Relaxed structures from a DFT study of one Pt atom on free-standing pristine monolayer 1H-WSe2

They can include metastable forms and reference structures, such as a clean host or a free molecule. Learned potentials proposed many of the starting structures, and made any amorphous part.

A slab (PtSe54W27), relaxed in r2SCAN+rVV10:
82
Lattice="14.8463 8.5715 0 -14.8463 8.5715 0 0 0 17" pbc="T T F"
Se -6.593 3.812 6.22
Se 6.59 3.812 6.22
Se -11.557 6.674 6.235
Se -8.255 6.67 6.217
Se -4.949 6.659 6.22
Se -1.649 6.655 6.235
Se 1.646 6.655 6.235
Se 4.946 6.659 6.22
Se 8.252 6.67 6.217
Se 11.555 6.674 6.235
Se -9.91 9.528 6.235
Se -6.601 9.522 6.208
Se -3.298 9.524 6.208
Se -0.001 9.517 6.217
Se 3.296 9.524 6.208
Se 6.598 9.522 6.208
Se 9.907 9.528 6.235
Se -4.951 12.383 6.208
Se -1.644 12.386 6.22
Se 1.642 12.386 6.22
Se 4.949 12.383 6.208
Se -1.616 0.972 6.339
Se 1.614 0.972 6.339
Se -3.291 3.804 6.253
Se -0.001 3.77 6.339
Se 3.288 3.804 6.254
Se -0.001 15.249 6.253
W -8.25 4.761 7.879
W -4.952 4.763 7.901
W -1.676 4.782 7.935
W 1.673 4.782 7.935
W 4.95 4.763 7.901
W 8.247 4.761 7.879
W -9.894 7.616 7.897
W -6.599 7.62 7.879
W -3.306 7.629 7.883
W -0.001 7.624 7.897
W 3.303 7.628 7.883
W 6.597 7.62 7.879
W 9.892 7.616 7.896
W -11.518 10.487 7.935
W -8.238 10.476 7.883
W -4.95 10.476 7.872
W -1.651 10.476 7.879
W 1.649 10.476 7.879
W 4.948 10.476 7.872
W 8.236 10.476 7.883
W 11.515 10.487 7.934
W -3.306 13.325 7.883
W -0.001 13.331 7.901
W 3.303 13.324 7.883
W -1.656 16.159 7.935
W 1.654 16.159 7.935
W -0.001 1.905 8.041
Se -6.589 9.524 9.544
Se -3.305 9.533 9.544
Se 3.303 9.533 9.544
Se 6.586 9.523 9.544
Se -4.955 12.372 9.544
Se 4.953 12.372 9.544
Se -3.322 3.821 9.595
Se 3.319 3.821 9.595
Se -8.239 6.661 9.55
Se -4.956 6.677 9.552
Se -1.67 6.711 9.57
Se 1.667 6.711 9.57
Se 4.953 6.677 9.552
Se 8.237 6.661 9.55
Se -9.851 9.518 9.57
Se -0.001 9.535 9.55
Se 9.849 9.518 9.57
Se -8.237 12.38 9.552
Se -1.657 12.371 9.552
Se 1.655 12.371 9.552
Se 8.235 12.381 9.552
Se -3.329 15.2 9.57
Se -0.001 15.214 9.595
Se 3.327 15.2 9.57
Se -0.002 4.019 9.679
Se -13.017 9.42 9.678
Se 13.016 9.421 9.676
Pt 0.001 1.907 10.792

A slab (PtSe54W27), relaxed in r2SCAN+rVV10:
82
Lattice="14.8463 8.5715 0 -14.8463 8.5715 0 0 0 17" pbc="T T F"
Se -1.654 0.969 5.772
Se 1.653 0.969 5.772
Se -6.599 3.81 5.79
Se -3.302 3.816 5.789
Se -0.001 3.812 5.793
Se 3.3 3.816 5.789
Se 6.597 3.81 5.79
Se -11.533 6.663 5.772
Se -8.243 6.666 5.789
Se -4.95 6.667 5.792
Se -1.65 6.668 5.79
Se 1.649 6.668 5.79
Se 4.948 6.668 5.792
Se 8.242 6.666 5.789
Se 11.531 6.663 5.772
Se -9.897 9.525 5.791
Se -6.6 9.525 5.79
Se -3.304 9.52 5.789
Se -0.001 9.523 5.791
Se 3.302 9.52 5.789
Se 6.598 9.525 5.79
Se 9.896 9.525 5.791
Se -4.951 12.381 5.793
Se -1.662 12.371 5.772
Se 1.66 12.371 5.772
Se 4.949 12.381 5.793
Se -0.001 15.239 5.807
W -13.16 7.642 7.436
W 13.158 7.641 7.436
W -0.001 13.291 7.436
W -3.295 1.91 7.452
W -0.001 1.899 7.452
W 3.293 1.91 7.452
W -8.246 4.764 7.457
W -4.951 4.762 7.457
W -1.653 4.764 7.457
W 1.651 4.764 7.457
W 4.949 4.762 7.457
W 8.244 4.764 7.457
W -9.897 7.613 7.452
W -6.599 7.621 7.458
W -3.299 7.619 7.458
W -0.001 7.618 7.456
W 3.297 7.619 7.457
W 6.597 7.621 7.457
W 9.895 7.613 7.452
W -8.247 10.478 7.456
W -4.95 10.474 7.457
W -1.657 10.479 7.452
W 1.655 10.479 7.452
W 4.948 10.474 7.457
W 8.246 10.478 7.456
W -3.294 13.337 7.452
W 3.292 13.338 7.452
Se -0.001 15.239 9.027
Se -6.6 3.809 9.124
Se -3.3 3.81 9.123
Se -0.001 3.806 9.118
Se 3.298 3.81 9.123
Se 6.598 3.809 9.124
Se -11.549 6.671 9.121
Se -8.249 6.668 9.123
Se -4.95 6.667 9.123
Se -1.649 6.667 9.124
Se 1.648 6.668 9.124
Se 4.948 6.667 9.123
Se 8.247 6.667 9.122
Se 11.548 6.67 9.121
Se -13.196 9.522 9.121
Se -9.901 9.523 9.116
Se -6.6 9.526 9.124
Se -3.3 9.524 9.123
Se -0.001 9.528 9.116
Se 3.298 9.525 9.123
Se 6.598 9.525 9.124
Se 9.899 9.523 9.116
Se 13.194 9.522 9.121
Se -4.946 12.384 9.119
Se -1.647 12.381 9.121
Se 1.645 12.382 9.121
Se 4.944 12.384 9.119
Pt -0.001 15.236 11.228

A slab (PtSe54W27), relaxed in r2SCAN+rVV10:
82
Lattice="14.8463 8.5715 0 -14.8463 8.5715 0 0 0 17" pbc="T T F"
Se -1.656 0.955 6.05
Se 1.653 0.955 6.049
Se -6.604 3.812 6.03
Se -3.306 3.816 6.027
Se -0.001 3.805 6.035
Se 3.303 3.816 6.026
Se 6.601 3.812 6.03
Se -11.552 6.669 6.036
Se -8.254 6.669 6.032
Se -4.954 6.67 6.029
Se -1.651 6.662 6.032
Se 1.649 6.662 6.032
Se 4.951 6.669 6.029
Se 8.251 6.67 6.033
Se 11.55 6.669 6.036
Se -9.891 9.525 6.026
Se -6.596 9.526 6.029
Se -3.301 9.52 6.029
Se -0.001 9.519 6.029
Se 3.298 9.52 6.029
Se 6.593 9.526 6.029
Se 9.888 9.525 6.027
Se -4.946 12.384 6.032
Se -1.654 12.374 6.026
Se 1.652 12.374 6.026
Se 4.943 12.384 6.032
Se -0.001 15.233 6.048
W -3.325 1.918 7.691
W -0.001 1.909 7.708
W 3.321 1.917 7.69
W -8.253 4.764 7.697
W -4.954 4.767 7.696
W -1.65 4.757 7.7
W 1.648 4.758 7.699
W 4.951 4.767 7.695
W 8.25 4.764 7.697
W -13.195 7.617 7.709
W -9.903 7.621 7.7
W -6.601 7.622 7.696
W -3.302 7.617 7.696
W -0.001 7.616 7.697
W 3.3 7.617 7.696
W 6.598 7.622 7.696
W 9.901 7.621 7.7
W 13.192 7.617 7.708
W -8.243 10.477 7.695
W -4.947 10.476 7.696
W -1.653 10.471 7.695
W 1.65 10.471 7.695
W 4.944 10.476 7.696
W 8.24 10.477 7.696
W -3.297 13.336 7.699
W -0.001 13.308 7.689
W 3.294 13.336 7.7
Se -1.652 0.953 9.392
Se 1.65 0.953 9.393
Se -6.603 3.812 9.361
Se -3.308 3.815 9.363
Se -0.001 3.81 9.373
Se 3.305 3.814 9.362
Se 6.6 3.812 9.361
Se -11.549 6.667 9.373
Se -8.251 6.669 9.363
Se -4.953 6.669 9.363
Se -1.652 6.665 9.363
Se 1.649 6.665 9.363
Se 4.95 6.668 9.363
Se 8.248 6.669 9.363
Se 11.546 6.667 9.373
Se -9.891 9.528 9.362
Se -6.597 9.526 9.362
Se -3.3 9.521 9.362
Se -0.001 9.52 9.361
Se 3.297 9.52 9.362
Se 6.594 9.526 9.363
Se 9.888 9.528 9.363
Se -4.948 12.382 9.363
Se -1.651 12.373 9.361
Se 1.648 12.373 9.362
Se 4.945 12.382 9.363
Se -0.001 15.237 9.394
Pt -0.009 0.014 10.974

A slab (PtSe54W27), relaxed in r2SCAN+rVV10:
82
Lattice="14.8463 8.5715 0 -14.8463 8.5715 0 0 0 17" pbc="T T F"
Se -4.969 6.662 6.54
Se -6.649 9.511 6.541
Se -3.32 9.512 6.517
Se 0.007 9.512 6.527
Se 3.331 9.511 6.536
Se -4.993 12.351 6.533
Se -3.389 15.182 6.504
Se 3.265 3.771 6.648
Se 6.564 3.794 6.571
Se 4.958 6.646 6.558
Se -8.286 6.659 6.591
Se -1.652 6.659 6.571
Se 1.658 6.652 6.576
Se 8.256 6.675 6.597
Se -9.971 9.511 6.648
Se 6.631 9.517 6.572
Se -1.65 12.37 6.566
Se 1.673 12.371 6.598
Se 4.951 12.382 6.584
Se 8.253 12.357 6.588
Se -3.276 3.797 6.673
Se -0.01 3.812 6.676
Se 9.974 9.538 6.683
Se 3.27 15.247 6.673
Se 0.056 15.2 6.756
Se 1.537 0.936 6.938
Se 13.209 9.495 6.969
W -4.975 4.805 8.247
W -6.608 7.621 8.217
W -3.322 7.634 8.203
W 0 7.64 8.219
W 3.323 7.624 8.217
W 6.588 7.614 8.237
W -4.978 10.449 8.193
W -1.665 10.445 8.193
W 1.674 10.428 8.206
W -8.26 10.465 8.247
W 4.966 10.458 8.227
W -6.619 13.306 8.225
W -3.361 13.283 8.221
W -1.633 4.839 8.322
W 1.647 4.81 8.307
W 4.944 4.768 8.256
W -9.893 7.594 8.314
W 9.913 7.58 8.295
W 8.25 10.458 8.275
W 0.008 13.225 8.29
W 3.336 13.313 8.294
W 6.605 13.318 8.25
W -1.804 15.853 8.313
W 3.321 1.931 8.377
W -3.349 2.002 8.445
W 1.781 16.067 8.532
W -0.027 2.189 8.589
Pt 14.422 8.478 9.772
Se -6.602 3.81 9.92
Se -8.198 6.647 9.922
Se 8.211 6.633 9.906
Se -4.966 6.717 9.892
Se 4.949 6.677 9.907
Se -1.67 6.779 9.913
Se 1.671 6.755 9.907
Se -6.598 9.514 9.887
Se -3.323 9.524 9.863
Se -0.005 9.528 9.873
Se 3.32 9.507 9.886
Se 6.588 9.504 9.915
Se -4.994 12.317 9.883
Se -1.707 12.292 9.889
Se 1.699 12.254 9.915
Se 4.989 12.329 9.923
Se -8.25 12.374 9.908
Se 3.329 3.881 9.979
Se -3.371 4.008 9.984
Se -9.837 9.518 9.976
Se 9.847 9.498 9.991
Se -3.42 15.081 10.003
Se 0.029 4.11 10.115
Se 3.463 15.132 10.08
Se -13.027 9.618 10.205
Se 0.224 14.803 10.247
Se -1.83 1.636 10.496

A slab (PtSe54W27), relaxed in r2SCAN+rVV10:
82
Lattice="14.8463 8.5715 0 -14.8463 8.5715 0 0 0 17" pbc="T T F"
Se -5.191 12.254 6.719
Se 1.817 12.324 6.738
Se -6.552 3.812 6.838
Se 6.489 3.795 6.825
Se -3.276 3.889 6.807
Se 3.262 3.858 6.833
Se 0.018 3.996 6.766
Se -11.399 6.638 6.784
Se -8.195 6.65 6.819
Se 8.155 6.633 6.831
Se 11.341 6.568 6.81
Se -4.931 6.692 6.825
Se 4.917 6.682 6.819
Se -1.651 6.752 6.842
Se 1.646 6.757 6.824
Se -9.902 9.519 6.835
Se -6.651 9.482 6.828
Se 3.333 9.531 6.829
Se 6.605 9.519 6.831
Se 9.883 9.528 6.832
Se -3.319 9.571 6.831
Se -0.007 9.6 6.833
Se 5.03 12.372 6.833
Se 0.209 15.18 6.804
Se 1.698 1.024 6.859
Se -1.657 1.141 6.884
Se -1.696 12.497 6.911
W -3.408 2.034 8.5
W 3.317 1.95 8.5
W 0.06 2.229 8.5
W 8.13 4.699 8.5
W -8.188 4.766 8.5
W -4.907 4.803 8.5
W -1.624 4.842 8.5
W 4.891 4.795 8.5
W 1.625 4.872 8.5
W -12.924 7.584 8.5
W -9.829 7.589 8.5
W -6.588 7.603 8.5
W 3.304 7.65 8.5
W 6.548 7.609 8.5
W 9.767 7.626 8.5
W -3.315 7.678 8.5
W 0.008 7.706 8.5
Pt 14.183 8.25 8.499
W -8.284 10.466 8.5
W -5.03 10.45 8.5
W -1.674 10.517 8.5
W 1.697 10.498 8.5
W 4.98 10.478 8.5
W 8.256 10.469 8.5
W -3.783 13.16 8.5
W 0.334 13.186 8.499
W 3.385 13.325 8.5
W -1.759 14.639 8.499
Se 1.697 1.023 10.141
Se -1.657 1.14 10.115
Se -1.696 12.497 10.088
Se -6.552 3.812 10.162
Se 6.489 3.795 10.175
Se -3.276 3.889 10.194
Se 3.262 3.858 10.168
Se 0.018 3.996 10.235
Se -11.399 6.638 10.216
Se -8.196 6.65 10.182
Se 8.155 6.633 10.169
Se 11.341 6.568 10.189
Se -4.931 6.692 10.176
Se 4.917 6.682 10.182
Se -1.651 6.752 10.159
Se 1.646 6.757 10.176
Se -9.902 9.519 10.166
Se -6.651 9.483 10.172
Se 3.333 9.531 10.171
Se 6.605 9.519 10.169
Se 9.883 9.528 10.168
Se -3.318 9.571 10.169
Se -0.007 9.6 10.167
Se 5.03 12.372 10.167
Se 0.209 15.18 10.195
Se -5.19 12.254 10.281
Se 1.816 12.325 10.262

A slab (PtSe54W27), relaxed in r2SCAN+rVV10:
82
Lattice="14.8463 8.5715 0 -14.8463 8.5715 0 0 0 17" pbc="T T F"
Se -0.066 4.072 6.434
Se 1.635 6.93 6.411
Se -13.003 9.336 6.434
Se -9.677 9.38 6.411
Se 3.235 3.773 6.494
Se 4.921 6.679 6.54
Se -1.688 6.789 6.548
Se -8.252 12.352 6.54
Se 3.385 15.145 6.548
Se -8.165 6.574 6.589
Se -4.907 6.599 6.633
Se 8.22 6.651 6.633
Se -6.527 9.473 6.571
Se 6.587 9.507 6.615
Se -3.3 9.562 6.602
Se -0.039 9.643 6.589
Se 3.29 9.613 6.572
Se 8.295 12.326 6.648
Se -4.97 12.381 6.615
Se -1.674 12.45 6.648
Se 4.981 12.362 6.602
Se 1.612 12.452 6.633
Se -3.272 3.664 6.785
Se 11.501 6.673 6.759
Se 9.88 9.481 6.759
Se -0.113 15.335 6.785
Se 13.118 9.479 6.911
W 1.29 2.65 7.992
W 1.572 5.163 8.103
W -11.239 10.209 8.103
W 4.907 4.738 8.155
W -9.817 7.557 8.224
W -0.014 7.721 8.225
W 3.266 7.682 8.203
W -8.211 10.417 8.203
W -4.942 4.72 8.345
W -1.69 4.962 8.26
W -6.56 7.581 8.261
W 6.53 7.587 8.263
W -3.289 7.665 8.276
W 8.177 10.446 8.336
W -4.955 10.467 8.266
W -1.68 10.532 8.287
W 1.635 10.53 8.261
W 4.937 10.476 8.266
W -6.661 13.291 8.263
W -3.362 13.288 8.336
W 3.343 13.32 8.276
W 6.631 13.279 8.286
W -0.034 13.361 8.345
W 1.801 16.056 8.26
W 9.788 7.556 8.391
W 13.017 7.597 8.564
W 11.438 10.332 8.564
Pt -0.643 1.533 9.008
Se 3.145 3.721 9.66
Se 6.494 3.759 9.869
Se -0.03 3.935 9.854
Se -8.199 6.623 9.926
Se 4.853 6.602 9.869
Se 1.631 6.814 9.938
Se -13.103 9.437 9.855
Se -9.78 9.435 9.938
Se -6.59 9.494 9.914
Se 3.277 9.547 9.914
Se -0.013 9.589 9.926
Se -3.263 3.842 10.019
Se -11.434 6.614 9.962
Se 8.099 6.581 9.976
Se -4.926 6.673 9.955
Se -1.639 6.792 9.962
Se 6.503 9.469 9.96
Se -3.316 9.553 9.951
Se -5.044 12.326 9.96
Se -1.676 12.385 9.999
Se 1.666 12.398 9.955
Se 4.965 12.353 9.951
Se 8.238 12.357 9.999
Se 0.045 15.253 10.019
Se 9.653 9.44 10.085
Se -3.494 15.069 10.085
Se 12.633 9.199 10.589

A slab (PtSe54W27), relaxed in r2SCAN+rVV10:
82
Lattice="14.8463 8.5715 0 -14.8463 8.5715 0 0 0 17" pbc="T T F"
Se 1.613 6.84 6.738
Se -9.669 9.379 6.719
Se -0.057 4.021 6.805
Se -8.182 6.581 6.825
Se 4.884 6.623 6.834
Se 8.173 6.624 6.842
Se 11.465 6.648 6.807
Se -4.944 6.667 6.834
Se -1.7 6.81 6.784
Se -13.01 9.395 6.811
Se 9.725 9.447 6.766
Se -6.538 9.501 6.828
Se 3.275 9.55 6.829
Se 6.52 9.477 6.824
Se -3.312 9.579 6.819
Se -0.034 9.6 6.833
Se -8.281 12.342 6.831
Se 4.95 12.347 6.818
Se 8.222 12.326 6.833
Se -4.981 12.385 6.825
Se -1.676 12.421 6.838
Se 1.649 12.39 6.831
Se 0.003 15.224 6.832
Se 3.374 15.176 6.831
Se 3.219 3.712 6.912
Se -3.387 3.816 6.86
Se 13.035 9.424 6.885
Pt -1.044 2.445 8.501
W 1.395 2.585 8.5
W 4.924 4.721 8.5
W -4.999 4.756 8.5
W -1.757 5.017 8.5
W 1.609 5.125 8.5
W -9.785 7.55 8.5
W -6.573 7.594 8.5
W 3.254 7.65 8.5
W 6.517 7.583 8.5
W 9.813 7.602 8.5
W -3.309 7.694 8.5
W -0.038 7.699 8.5
W -11.157 10.145 8.5
W -8.186 10.42 8.5
W 8.163 10.401 8.5
W 11.233 10.367 8.5
W -4.941 10.494 8.5
W -1.684 10.527 8.5
W 1.631 10.504 8.5
W 4.918 10.466 8.5
W -6.644 13.291 8.5
W 0.001 13.345 8.5
W 3.332 13.296 8.5
W 6.597 13.268 8.5
W -3.357 13.35 8.5
W -1.709 16.033 8.5
W 1.708 16.075 8.5
Se 3.219 3.712 10.089
Se -3.387 3.817 10.141
Se 13.035 9.424 10.116
Se -0.057 4.021 10.195
Se -8.182 6.581 10.175
Se 4.884 6.623 10.167
Se 8.173 6.624 10.159
Se 11.465 6.648 10.194
Se -4.944 6.667 10.166
Se -1.701 6.811 10.216
Se -13.01 9.395 10.19
Se 9.724 9.447 10.235
Se -6.538 9.501 10.172
Se 3.275 9.55 10.171
Se 6.52 9.477 10.176
Se -3.312 9.579 10.182
Se -0.034 9.6 10.167
Se -8.281 12.342 10.169
Se 4.95 12.347 10.182
Se 8.222 12.326 10.167
Se -4.981 12.385 10.176
Se -1.676 12.421 10.162
Se 1.649 12.39 10.169
Se 0.003 15.224 10.168
Se 3.374 15.176 10.169
Se 1.613 6.84 10.262
Se -9.669 9.379 10.281

A slab (PtSe54W27), relaxed in r2SCAN+rVV10:
82
Lattice="14.8463 8.5715 0 -14.8463 8.5715 0 0 0 17" pbc="T T F"
Se -1.667 6.753 6.641
Se 1.663 6.898 6.562
Se -9.755 9.383 6.577
Se -0.024 9.614 6.649
Se 3.313 9.596 6.645
Se 3.186 3.707 6.74
Se 0.024 4.088 6.669
Se -8.193 6.581 6.684
Se -4.924 6.587 6.7
Se 4.917 6.636 6.653
Se 8.205 6.618 6.7
Se -13.134 9.428 6.721
Se 9.825 9.439 6.716
Se -6.57 9.46 6.66
Se -3.315 9.53 6.661
Se 6.582 9.494 6.687
Se -8.299 12.324 6.656
Se 8.292 12.319 6.725
Se -4.994 12.358 6.651
Se -1.684 12.416 6.684
Se 1.643 12.423 6.682
Se 4.976 12.379 6.669
Se 3.321 15.206 6.701
Se 11.507 6.664 6.766
Se -0.049 15.256 6.759
Se -3.251 3.7 6.87
Se -1.565 0.998 7.267
W 4.903 4.72 8.311
W 1.63 5.18 8.315
W -6.565 7.566 8.349
W -3.306 7.637 8.346
W 6.538 7.573 8.343
W -0.011 7.731 8.327
W 3.304 7.7 8.312
W -11.27 10.181 8.35
W -8.228 10.401 8.325
W -4.966 10.461 8.322
W -1.677 10.51 8.329
W 1.648 10.515 8.323
W 4.945 10.489 8.336
W -6.656 13.261 8.334
W 1.234 2.659 8.389
W -4.94 4.718 8.405
W -1.622 5.013 8.421
W -9.819 7.557 8.353
W 9.8 7.565 8.423
W 8.204 10.41 8.397
W -3.383 13.283 8.356
W -0.017 13.33 8.373
W 3.335 13.313 8.353
W 6.627 13.272 8.365
W 1.664 16.074 8.408
W -1.709 16.019 8.54
W 11.266 10.255 8.56
Pt -1.217 2.559 9.206
Se 3.196 3.716 9.899
Se -8.192 6.597 10.026
Se 4.888 6.62 9.988
Se 8.135 6.566 10.026
Se -4.93 6.651 10.035
Se -6.57 9.483 9.998
Se 6.517 9.471 10.024
Se -3.322 9.551 9.997
Se -0.016 9.617 9.996
Se 3.3 9.581 9.997
Se -8.317 12.321 9.986
Se -5.021 12.323 10.016
Se -1.693 12.372 10.016
Se 1.66 12.377 10.012
Se 4.963 12.358 10.029
Se 3.368 15.179 10.039
Se -1.657 6.857 10.074
Se 1.671 6.92 10.066
Se -13.078 9.421 10.063
Se -9.736 9.398 10.104
Se 8.245 12.329 10.06
Se -3.441 15.083 10.102
Se 0.034 15.15 10.108
Se -3.318 3.771 10.153
Se 0.129 4.252 10.235
Se 9.657 9.378 10.197
Se 12.852 9.136 10.438

A slab (PtSe54W27), relaxed in r2SCAN+rVV10:
82
Lattice="14.8463 8.5715 0 -14.8463 8.5715 0 0 0 17" pbc="T T F"
Se 12.853 9.137 6.563
Se -3.318 3.77 6.847
Se 0.128 4.251 6.766
Se 9.658 9.378 6.802
Se -1.657 6.857 6.926
Se 1.67 6.92 6.933
Se -13.078 9.422 6.936
Se -9.736 9.398 6.894
Se 8.245 12.329 6.939
Se -3.44 15.084 6.897
Se 0.034 15.15 6.891
Se -8.192 6.597 6.972
Se 4.888 6.62 7.01
Se 8.136 6.566 6.972
Se -4.93 6.651 6.963
Se -6.57 9.483 7
Se 6.517 9.471 6.974
Se -3.322 9.552 7.001
Se -0.016 9.617 7.003
Se 3.3 9.58 7.002
Se -8.317 12.321 7.011
Se -5.021 12.323 6.982
Se -1.693 12.372 6.982
Se 1.66 12.377 6.987
Se 4.963 12.357 6.969
Se 3.368 15.179 6.959
Se 3.195 3.716 7.1
Pt -1.219 2.56 7.798
W 11.266 10.255 8.44
W -1.708 16.02 8.46
W 1.234 2.659 8.611
W -4.941 4.718 8.594
W -1.622 5.014 8.58
W -9.818 7.557 8.645
W -6.566 7.566 8.649
W 9.8 7.565 8.576
W -11.269 10.181 8.649
W 8.204 10.409 8.602
W -3.383 13.283 8.642
W -0.017 13.33 8.626
W 3.335 13.312 8.646
W 6.627 13.272 8.633
W 1.665 16.074 8.59
W 4.903 4.72 8.687
W 1.63 5.18 8.684
W -3.306 7.638 8.652
W 6.538 7.572 8.656
W -0.012 7.731 8.672
W 3.304 7.699 8.686
W -8.228 10.401 8.673
W -4.966 10.462 8.676
W -1.677 10.51 8.669
W 1.649 10.514 8.676
W 4.945 10.489 8.663
W -6.656 13.261 8.664
Se -1.566 0.998 9.734
Se -3.252 3.701 10.131
Se 11.507 6.664 10.233
Se -0.048 15.256 10.239
Se 3.186 3.707 10.258
Se 0.024 4.088 10.331
Se -8.193 6.581 10.315
Se -4.925 6.588 10.299
Se 4.917 6.636 10.346
Se 8.205 6.617 10.298
Se -13.133 9.428 10.278
Se 9.824 9.438 10.283
Se -6.57 9.46 10.338
Se -3.315 9.531 10.338
Se 6.582 9.493 10.311
Se -0.024 9.614 10.35
Se -8.298 12.323 10.342
Se 8.292 12.319 10.274
Se -4.994 12.358 10.347
Se -1.684 12.416 10.314
Se 1.644 12.422 10.317
Se 4.976 12.378 10.329
Se 3.322 15.205 10.297
Se -1.667 6.754 10.359
Se 1.663 6.898 10.437
Se -9.755 9.383 10.421
Se 3.313 9.596 10.353
